Relaxed structures from a DFT study of interstitial Ir in Si3N4 (P63/m)

They can include metastable forms and reference structures, such as a clean host or a free molecule. Learned potentials proposed many of the starting structures, and made any amorphous part.

A periodic cell (IrN96Si72, charge -1), relaxed in DD-r2SCAN (24.8% exact exchange):
169
Lattice="0 -13.1054 0 11.3496 -6.5527 0 -3.7832 6.5527 11.5686" pbc="T T T"
N 8.564 -15.27 0.726
Si 5.317 -14.721 0.725
Si 9.983 -14.267 0.727
N 5.041 -13.023 0.726
Ir 7.148 -12.72 0.726
N 8.854 -11.254 0.727
N 1.388 -11.155 0.725
Si -0.186 -10.458 0.728
Si 7.194 -10.448 0.726
N 0.007 -8.75 0.728
N 4.774 -8.681 0.725
N 7.562 -8.73 0.724
Si 1.603 -8.091 0.724
Si 9.128 -8.071 0.724
Si 6.19 -7.701 0.723
N 1.39 -6.369 0.722
N 8.98 -6.349 0.725
N 5.136 -4.616 0.721
Si 3.543 -3.947 0.719
N 3.728 -2.253 0.721
N 0.988 -2.187 0.722
Si 2.39 -1.176 0.722
N 10.346 -17.495 2.168
Si 7.756 -15.774 2.175
N 6.137 -15.18 2.186
N 2.361 -13.331 2.163
N 9.975 -13.326 2.182
Si 5.296 -11.961 2.16
Si 2.239 -11.606 2.163
Si 9.728 -11.616 2.186
N 3.824 -10.961 2.163
Si 4.028 -9.249 2.178
N 2.423 -8.544 2.175
N 9.966 -8.522 2.172
N 6.171 -6.752 2.173
Si 1.343 -5.426 2.17
Si 8.95 -5.401 2.165
Si 5.98 -5.041 2.169
N -0.034 -4.384 2.168
N 2.747 -4.422 2.172
N 7.57 -4.377 2.167
Si 0.189 -2.676 2.169
N 6.381 -10.585 2.304
N 8.567 -15.266 3.614
Si 5.355 -14.624 3.619
Si 9.977 -14.268 3.623
N 5.233 -12.904 3.63
N 1.383 -11.15 3.605
N 8.895 -11.143 3.623
Si -0.196 -10.456 3.612
N 0 -8.749 3.623
N 4.765 -8.661 3.64
Si 1.588 -8.081 3.612
Si 9.163 -8.038 3.625
Si 6.181 -7.68 3.627
N 1.385 -6.363 3.619
N 8.996 -6.327 3.615
N 5.141 -4.601 3.616
Si 3.563 -3.9 3.604
N 1.002 -2.179 3.611
N 3.767 -2.19 3.615
Si 2.395 -1.156 3.608
Si 7.338 -10.356 3.662
N 7.585 -8.666 3.687
N 2.758 -4.391 5.048
Si 5.174 -11.945 5.06
Si 2.208 -11.589 5.054
N 3.791 -10.915 5.063
N 6.552 -10.907 5.102
Si 3.987 -9.201 5.068
N 2.401 -8.521 5.07
N -1.413 -6.76 5.065
N 6.159 -6.741 5.078
Si 1.364 -5.411 5.06
Si 8.942 -5.394 5.06
Si -1.604 -5.042 5.064
Si 5.977 -5.032 5.064
N -0.014 -4.375 5.058
N 7.565 -4.364 5.06
Si 0.206 -2.667 5.062
Si 7.767 -2.658 5.062
N -1.362 -1.952 5.067
N 6.189 -1.97 5.067
N 2.375 -0.202 5.051
N -1.009 2.167 5.06
N 8.577 -15.276 6.508
N 5.191 -12.89 6.512
N 1.368 -11.136 6.498
N 8.936 -11.141 6.521
Si -0.211 -10.443 6.506
Si 7.36 -10.434 6.535
N -0.01 -8.735 6.512
N 4.788 -8.705 6.518
N 7.563 -8.726 6.53
Si 1.574 -8.063 6.51
Si 9.145 -8.06 6.508
Si -1.382 -7.701 6.513
Si 6.187 -7.694 6.515
N 1.4 -6.346 6.51
N 8.963 -6.343 6.503
N 5.145 -4.582 6.507
Si 3.567 -3.88 6.484
N 1.013 -2.163 6.5
N 3.782 -2.174 6.484
Si 5.364 -1.502 6.507
Si 2.406 -1.142 6.498
N 2.765 -4.356 7.919
Si 0.208 -2.651 7.949
N -1.377 -1.966 7.946
N 6.205 -1.95 7.949
N 2.376 -0.189 7.935
Si 2.196 1.521 7.946
N -1.023 2.159 7.948
Si 5.162 -11.944 7.957
N 3.782 -10.915 7.957
N 6.558 -10.934 7.973
Si 3.982 -9.207 7.958
N 2.399 -8.528 7.951
N -1.41 -6.76 7.959
N 6.155 -6.755 7.964
Si 1.39 -5.396 7.96
Si -1.573 -5.039 7.964
Si 5.959 -5.039 7.96
N 0.008 -4.365 7.956
N 7.551 -4.374 7.957
Si 7.77 -2.668 7.952
Si -2.421 1.143 7.953
N 3.802 -2.114 9.328
Si 7.372 -10.455 9.416
N -0.018 -8.744 9.394
N 4.782 -8.711 9.407
N 7.568 -8.748 9.405
Si 1.57 -8.073 9.399
Si -1.389 -7.71 9.405
Si 6.194 -7.714 9.401
N 1.449 -6.353 9.391
N -2.399 -4.598 9.413
N 5.11 -4.588 9.4
Si 3.553 -3.803 9.357
N 0.984 -2.109 9.378
Si -2.194 -1.528 9.405
Si 5.379 -1.484 9.391
Si 2.398 -1.127 9.387
N -2.397 0.19 9.393
N 5.212 0.226 9.403
N 1.357 1.95 9.394
Si -0.221 2.651 9.399
N -2.781 4.372 9.402
N 2.598 -4.033 10.716
N 3.787 -10.93 10.85
Si 3.973 -9.221 10.845
N 2.352 -8.629 10.832
N 6.192 -6.773 10.843
Si 5.944 -5.063 10.836
N 7.532 -4.384 10.848
Si 0.246 -2.696 10.84
Si 7.755 -2.676 10.845
N -1.359 -1.991 10.841
N 6.183 -1.969 10.844
N 2.387 -0.199 10.841
Si -2.44 1.127 10.843
Si 2.197 1.511 10.842
N -1.036 2.131 10.833
Si 5.167 -11.954 10.853
N 6.563 -10.942 10.858
N -1.422 -6.779 10.85
Si 1.513 -5.409 10.86
Si -1.544 -5.054 10.855
N 0.041 -4.409 10.856

A periodic cell (IrN96Si72, charge +1, net moment 2 μB), relaxed in r2SCAN:
169
Lattice="0 -13.173 0 11.4081 -6.5865 0 -3.8027 6.5865 11.6245" pbc="T T T"
N 8.619 -15.345 0.73
Si 5.397 -14.686 0.729
Si 10.019 -14.329 0.729
N 5.216 -12.966 0.73
N 1.38 -11.191 0.727
N 8.978 -11.208 0.73
Si -0.214 -10.506 0.723
Si 7.398 -10.505 0.729
N -0.007 -8.786 0.73
N 7.611 -8.786 0.73
N 4.798 -8.721 0.723
Si 1.579 -8.137 0.702
Si 9.204 -8.105 0.723
Si 6.256 -7.737 0.702
N 1.456 -6.382 0.723
N 9.001 -6.382 0.727
N 5.152 -4.656 0.723
Si 3.571 -3.886 0.702
N 1.025 -2.186 0.727
N 3.802 -2.188 0.73
Si 2.415 -1.149 0.723
Ir 3.802 -6.587 1.453
N 10.393 -17.588 2.177
Si 7.818 -15.84 2.184
N 6.224 -15.155 2.18
N 2.388 -13.38 2.177
N 10.011 -13.378 2.18
Si 5.189 -12.024 2.184
Si 2.207 -11.66 2.178
Si 9.808 -11.655 2.184
N 3.802 -10.985 2.177
N 6.579 -10.987 2.18
Si 4.033 -9.287 2.205
N 10.034 -8.551 2.177
N 2.452 -8.517 2.184
N 6.148 -6.791 2.184
Si 1.348 -5.436 2.205
Si 8.993 -5.431 2.178
Si 6.025 -5.036 2.205
N 2.806 -4.452 2.184
N -0.007 -4.388 2.177
N 7.611 -4.387 2.177
Si 0.206 -2.668 2.178
N 8.626 -15.345 3.633
Si 5.393 -14.696 3.636
Si 10.029 -14.327 3.636
N 5.213 -12.971 3.633
N 1.382 -11.194 3.628
N 8.975 -11.203 3.633
Si -0.208 -10.502 3.63
Si 7.391 -10.497 3.636
N 0.003 -8.785 3.627
N 7.605 -8.777 3.627
Si 9.198 -8.102 3.63
N 9.002 -6.379 3.627
N 1.022 -2.187 3.628
N 3.797 -2.197 3.627
Si 2.416 -1.156 3.63
N 4.84 -8.796 3.652
Si 1.583 -8.1 3.659
Si 6.222 -7.752 3.659
N 1.369 -6.381 3.652
N 5.196 -4.582 3.652
Si 3.601 -3.908 3.66
Si 5.186 -12.022 5.089
Si 2.211 -11.656 5.084
N 3.802 -10.984 5.089
N 6.586 -10.998 5.087
Si 4.014 -9.272 5.104
N 2.435 -8.551 5.094
N -1.41 -6.792 5.087
N 6.187 -6.789 5.094
Si 1.37 -5.428 5.104
Si 8.988 -5.43 5.083
Si -1.597 -5.068 5.089
Si 6.021 -5.06 5.104
N -0.006 -4.388 5.089
N 2.785 -4.421 5.094
N 7.61 -4.388 5.089
Si 0.207 -2.673 5.084
Si 7.817 -2.67 5.089
N -1.375 -1.966 5.079
N 6.23 -1.97 5.087
N 2.388 -0.207 5.079
N -1.016 2.173 5.079
N 8.625 -15.348 6.54
N 5.21 -12.97 6.54
N 1.374 -11.202 6.533
N 8.978 -11.201 6.54
Si -0.21 -10.497 6.531
Si 7.393 -10.499 6.54
N 0.001 -8.781 6.535
N 4.822 -8.765 6.55
N 7.603 -8.781 6.535
Si 1.591 -8.104 6.549
Si 9.194 -8.106 6.531
Si -1.382 -7.741 6.54
Si 6.222 -7.742 6.549
N 1.405 -6.381 6.55
N 9.012 -6.381 6.533
N 5.179 -4.614 6.55
Si 3.593 -3.913 6.549
N 1.019 -2.177 6.533
N 3.802 -2.198 6.535
Si 5.394 -1.521 6.54
Si 2.421 -1.157 6.531
Si 5.183 -12.019 7.991
N 3.8 -10.979 7.997
N 6.584 -10.998 7.992
Si 4.011 -9.263 8
N 2.427 -8.558 7.999
N -1.409 -6.79 7.992
N 6.197 -6.792 7.999
Si 1.38 -5.43 8
Si -1.593 -5.066 7.991
Si 6.015 -5.068 8
N -0.001 -4.389 7.997
N 2.782 -4.41 7.999
N 7.606 -4.392 7.997
Si 0.208 -2.673 7.983
Si 7.816 -2.674 7.991
N -1.378 -1.973 7.982
N 6.231 -1.972 7.992
N 2.396 -0.206 7.982
Si -2.42 1.155 7.983
Si 2.21 1.518 7.983
N -1.02 2.178 7.982
Si 7.392 -10.503 9.443
N 0 -8.776 9.443
N 7.599 -8.785 9.443
Si 1.591 -8.103 9.448
Si -1.385 -7.738 9.443
Si 6.221 -7.743 9.448
N -2.429 -4.616 9.445
Si 3.594 -3.914 9.448
N 1.017 -2.166 9.438
N 3.807 -2.199 9.443
Si -2.22 -1.527 9.427
Si 5.398 -1.519 9.443
Si 2.431 -1.159 9.427
N -2.385 0.202 9.438
N 5.211 0.205 9.445
N 1.367 1.964 9.438
Si -0.213 2.685 9.427
N -2.784 4.411 9.445
N 4.817 -8.759 9.453
N 1.413 -6.379 9.453
N 5.176 -4.621 9.453
Si 5.18 -12.02 10.895
N 3.798 -10.974 10.904
N 6.584 -11.001 10.898
Si 4.009 -9.258 10.901
N 2.419 -8.566 10.904
N -1.412 -6.788 10.898
N 6.208 -6.794 10.904
Si 1.385 -5.431 10.901
Si -1.592 -5.064 10.895
Si 6.012 -5.071 10.901
N 0.004 -4.389 10.904
N 2.779 -4.4 10.904
N 7.604 -4.396 10.904
Si 0.2 -2.678 10.872
Si 7.818 -2.677 10.895
N -1.395 -2.004 10.879
N 6.234 -1.971 10.898
N 2.432 -0.206 10.879
Si -2.421 1.165 10.872
Si 2.218 1.513 10.872
N -1.039 2.209 10.879

A periodic cell (IrN96Si72, net moment 1 μB), relaxed in r2SCAN:
169
Lattice="0 -13.173 0 11.4081 -6.5865 0 -3.8027 6.5865 11.6245" pbc="T T T"
N 8.609 -15.323 0.731
Si 5.393 -14.737 0.729
Si 10.04 -14.315 0.733
N 5.231 -12.981 0.728
N 1.367 -11.213 0.731
N 9.006 -11.229 0.731
Si -0.21 -10.499 0.732
Si 7.331 -10.513 0.672
N 0 -8.787 0.727
N 4.811 -8.753 0.728
N 7.603 -8.792 0.719
Si 1.593 -8.11 0.724
Si 9.188 -8.112 0.727
Si 6.224 -7.745 0.723
N 1.414 -6.384 0.723
N 9.017 -6.385 0.729
N 5.176 -4.622 0.724
Si 3.588 -3.925 0.723
N 1.01 -2.178 0.728
N 3.792 -2.207 0.725
Si 2.415 -1.165 0.728
Ir 7.431 -12.812 1.001
N 10.387 -17.581 2.183
Si 7.81 -15.848 2.194
N 6.189 -15.219 2.2
N 2.4 -13.385 2.178
N 10.097 -13.384 2.202
Si 5.173 -12.02 2.221
Si 2.203 -11.661 2.181
Si 9.824 -11.668 2.206
N 3.793 -10.984 2.183
N 6.526 -10.908 2.223
Si 4.011 -9.262 2.179
N 2.423 -8.564 2.18
N 10.026 -8.565 2.179
N 6.202 -6.793 2.177
Si 1.378 -5.439 2.179
Si 8.989 -5.434 2.181
Si 6.016 -5.067 2.177
N 0.004 -4.391 2.191
N 2.782 -4.42 2.174
N 7.61 -4.392 2.178
Si 0.206 -2.677 2.182
N 8.626 -15.342 3.637
Si 5.381 -14.708 3.647
Si 10.043 -14.335 3.647
N 1.371 -11.213 3.634
N 8.979 -11.196 3.647
Si -0.21 -10.506 3.637
N 0.006 -8.794 3.647
N 4.817 -8.757 3.634
N 7.607 -8.77 3.646
Si 1.594 -8.111 3.633
Si 9.199 -8.103 3.635
Si 6.221 -7.737 3.632
N 1.415 -6.387 3.633
N 9.02 -6.38 3.634
N 5.175 -4.624 3.63
Si 3.59 -3.92 3.623
N 1.012 -2.171 3.633
N 3.791 -2.203 3.636
Si 2.417 -1.158 3.635
N 5.195 -12.98 3.657
Si 7.398 -10.48 3.662
Si 5.184 -12.018 5.102
Si 2.211 -11.654 5.087
N 3.804 -10.977 5.089
N 6.588 -10.998 5.105
Si 4.013 -9.259 5.087
N 2.428 -8.56 5.087
N -1.406 -6.792 5.095
N 6.196 -6.79 5.086
Si 1.381 -5.434 5.082
Si 8.986 -5.432 5.087
Si -1.591 -5.067 5.098
Si 6.014 -5.067 5.082
N 0 -4.392 5.09
N 2.782 -4.413 5.073
N 7.606 -4.389 5.083
Si 0.209 -2.674 5.087
Si 7.817 -2.672 5.09
N -1.376 -1.97 5.087
N 6.23 -1.972 5.094
N 2.392 -0.205 5.085
N -1.02 2.173 5.089
N 8.626 -15.35 6.543
N 1.375 -11.198 6.537
Si -0.212 -10.498 6.54
N -0.001 -8.782 6.542
N 4.82 -8.759 6.54
N 7.603 -8.782 6.542
Si 1.591 -8.107 6.537
Si 9.194 -8.106 6.538
Si -1.381 -7.741 6.546
Si 6.223 -7.74 6.537
N 1.41 -6.383 6.535
N 9.01 -6.381 6.538
N 5.177 -4.614 6.532
Si 3.593 -3.908 6.517
N 1.017 -2.172 6.536
N 3.803 -2.192 6.527
Si 5.394 -1.517 6.545
Si 2.421 -1.153 6.537
N 5.212 -12.966 6.552
N 8.982 -11.202 6.55
Si 7.397 -10.498 6.553
Si 5.185 -12.013 8.001
N 3.803 -10.973 7.996
N 6.586 -10.993 8.002
Si 4.012 -9.257 7.992
N 2.425 -8.559 7.989
N -1.406 -6.791 7.998
N 6.195 -6.791 7.99
Si 1.388 -5.427 7.982
Si -1.588 -5.066 8.001
Si 6.004 -5.067 7.988
N 0.004 -4.389 7.999
N 2.782 -4.398 7.96
N 7.599 -4.392 7.994
Si 0.208 -2.668 7.989
Si 7.815 -2.676 7.994
N -1.381 -1.975 7.988
N 6.235 -1.967 7.994
N 2.392 -0.197 7.984
Si -2.425 1.153 7.991
Si 2.21 1.524 7.989
N -1.023 2.175 7.991
N -0.006 -8.783 9.441
N 4.818 -8.753 9.447
N 7.608 -8.787 9.442
Si 1.585 -8.112 9.439
Si -1.384 -7.743 9.448
Si 6.231 -7.745 9.44
N 1.429 -6.382 9.437
N 5.155 -4.616 9.442
Si 3.578 -3.866 9.402
N 3.811 -2.162 9.41
N 1.001 -2.145 9.436
Si -2.209 -1.523 9.444
Si 5.401 -1.507 9.443
Si 2.415 -1.143 9.438
N -2.392 0.202 9.441
N 1.373 1.968 9.442
Si -0.212 2.672 9.443
N -2.788 4.414 9.447
Si 7.396 -10.501 9.453
N -2.431 -4.624 9.452
N 5.224 0.215 9.452
N 2.656 -4.212 10.8
Si 5.186 -12.017 10.905
N 3.806 -10.978 10.903
N 6.583 -10.991 10.906
Si 4.007 -9.262 10.892
N 2.4 -8.608 10.886
N -1.403 -6.798 10.904
N 6.24 -6.794 10.889
Si 1.398 -5.406 10.867
Si -1.597 -5.073 10.904
Si 6.024 -5.075 10.873
N -0.01 -4.4 10.904
N 7.608 -4.39 10.889
Si 0.217 -2.679 10.894
Si 7.812 -2.675 10.898
N -1.376 -1.979 10.897
N 6.223 -1.979 10.899
N 2.397 -0.203 10.897
Si -2.421 1.149 10.895
Si 2.211 1.52 10.896
N -1.02 2.171 10.893

A periodic cell (IrN96Si72, charge -1), relaxed in r2SCAN:
169
Lattice="0 -13.173 0 11.4081 -6.5865 0 -3.8027 6.5865 11.6245" pbc="T T T"
N 8.61 -15.351 0.729
Si 5.341 -14.803 0.728
Si 10.034 -14.341 0.731
N 5.046 -13.102 0.729
Ir 7.164 -12.775 0.73
N 8.895 -11.315 0.731
N 1.396 -11.212 0.728
Si -0.186 -10.512 0.732
Si 7.228 -10.492 0.729
N 0.007 -8.794 0.731
N 7.602 -8.769 0.727
N 4.799 -8.724 0.728
Si 1.611 -8.133 0.727
Si 9.177 -8.11 0.727
Si 6.221 -7.737 0.726
N 1.397 -6.403 0.725
N 9.029 -6.381 0.729
N 5.162 -4.641 0.724
Si 3.56 -3.972 0.722
N 3.744 -2.27 0.724
N 0.992 -2.198 0.726
Si 2.402 -1.183 0.726
N 10.4 -17.585 2.178
Si 7.796 -15.856 2.186
N 6.168 -15.262 2.197
N 2.372 -13.4 2.173
N 10.023 -13.394 2.192
Si 5.329 -12.025 2.169
Si 2.253 -11.666 2.173
Si 9.777 -11.676 2.198
N 3.847 -11.019 2.173
Si 4.05 -9.297 2.189
N 2.437 -8.588 2.186
N 10.017 -8.566 2.182
N 6.202 -6.785 2.184
Si 1.349 -5.456 2.18
Si 8.997 -5.428 2.176
Si 6.011 -5.067 2.18
N -0.035 -4.407 2.178
N 2.761 -4.449 2.183
N 7.61 -4.4 2.177
Si 0.19 -2.69 2.18
N 6.414 -10.631 2.318
N 8.611 -15.344 3.632
Si 5.382 -14.7 3.637
Si 10.028 -14.342 3.641
N 5.261 -12.971 3.649
N 1.391 -11.207 3.622
N 8.94 -11.201 3.642
Si -0.196 -10.51 3.63
N 0 -8.794 3.64
Si 1.596 -8.123 3.629
Si 9.211 -8.078 3.643
Si 6.213 -7.719 3.645
N 1.391 -6.397 3.636
N 9.044 -6.36 3.632
N 5.167 -4.626 3.634
Si 3.581 -3.921 3.621
N 1.008 -2.19 3.628
N 3.787 -2.202 3.631
Si 2.408 -1.162 3.625
Si 7.377 -10.407 3.683
N 4.789 -8.703 3.658
N 7.625 -8.709 3.707
Si 5.202 -12.007 5.085
Si 2.22 -11.649 5.078
N 3.811 -10.971 5.088
N 6.586 -10.963 5.128
Si 4.008 -9.248 5.093
N 2.414 -8.565 5.095
N -1.421 -6.795 5.09
N 6.191 -6.775 5.103
Si 1.371 -5.439 5.084
Si 8.989 -5.422 5.085
Si -1.612 -5.068 5.089
Si 6.008 -5.058 5.089
N -0.014 -4.398 5.083
N 2.772 -4.415 5.072
N 7.604 -4.387 5.084
Si 0.207 -2.681 5.086
Si 7.807 -2.671 5.087
N -1.368 -1.962 5.092
N 6.222 -1.981 5.093
N 2.387 -0.203 5.074
N -1.013 2.177 5.084
N 8.622 -15.354 6.54
N 5.219 -12.957 6.545
N 1.375 -11.194 6.529
Si -0.212 -10.497 6.538
N -0.01 -8.78 6.543
N 4.812 -8.748 6.55
Si 1.583 -8.105 6.541
Si 9.193 -8.102 6.54
Si -1.389 -7.741 6.545
Si 6.219 -7.734 6.546
N 1.408 -6.379 6.541
N 9.01 -6.377 6.534
N 5.171 -4.606 6.538
Si 3.586 -3.901 6.515
N 1.019 -2.173 6.531
N 3.801 -2.185 6.514
Si 5.392 -1.51 6.539
Si 2.419 -1.148 6.529
N 8.982 -11.199 6.553
Si 7.399 -10.488 6.567
N 7.602 -8.771 6.562
Si 5.189 -12.006 7.996
N 3.802 -10.971 7.996
N 6.593 -10.991 8.013
Si 4.003 -9.254 7.996
N 2.412 -8.572 7.989
N -1.418 -6.794 7.998
N 6.186 -6.79 8.002
Si 1.398 -5.424 7.998
Si -1.581 -5.065 8.003
Si 5.99 -5.066 7.998
N 0.009 -4.387 7.995
N 2.78 -4.378 7.957
N 7.59 -4.397 7.995
Si 0.209 -2.664 7.988
Si 7.81 -2.681 7.99
N -1.383 -1.976 7.985
N 6.238 -1.96 7.987
N 2.388 -0.189 7.972
Si -2.433 1.149 7.991
Si 2.207 1.529 7.984
N -1.028 2.169 7.986
N -0.018 -8.79 9.439
Si 1.578 -8.115 9.444
Si 6.226 -7.754 9.447
N 1.457 -6.387 9.435
N 5.136 -4.612 9.445
Si 3.573 -3.82 9.4
N 0.989 -2.118 9.423
N 3.823 -2.123 9.371
Si -2.205 -1.536 9.45
Si 5.408 -1.491 9.436
Si 2.411 -1.132 9.432
N -2.41 0.19 9.438
N 5.24 0.228 9.449
N 1.364 1.959 9.438
Si -0.222 2.664 9.444
N -2.795 4.394 9.447
Si 7.412 -10.509 9.462
N 4.806 -8.755 9.452
N 7.607 -8.793 9.451
Si -1.396 -7.75 9.45
N -2.41 -4.621 9.459
N 2.611 -4.045 10.765
Si 5.194 -12.014 10.906
N 3.807 -10.986 10.902
N 6.597 -10.999 10.911
Si 3.993 -9.269 10.897
N 2.364 -8.677 10.884
N -1.431 -6.814 10.903
N 6.221 -6.807 10.895
Si 1.527 -5.439 10.914
Si -1.549 -5.08 10.908
Si 5.974 -5.09 10.888
N 0.044 -4.433 10.909
N 7.57 -4.407 10.9
Si 0.248 -2.711 10.892
Si 7.794 -2.69 10.897
N -1.364 -2.001 10.894
N 6.215 -1.979 10.897
N 2.399 -0.199 10.893
Si -2.454 1.131 10.895
Si 2.208 1.52 10.894
N -1.042 2.138 10.884
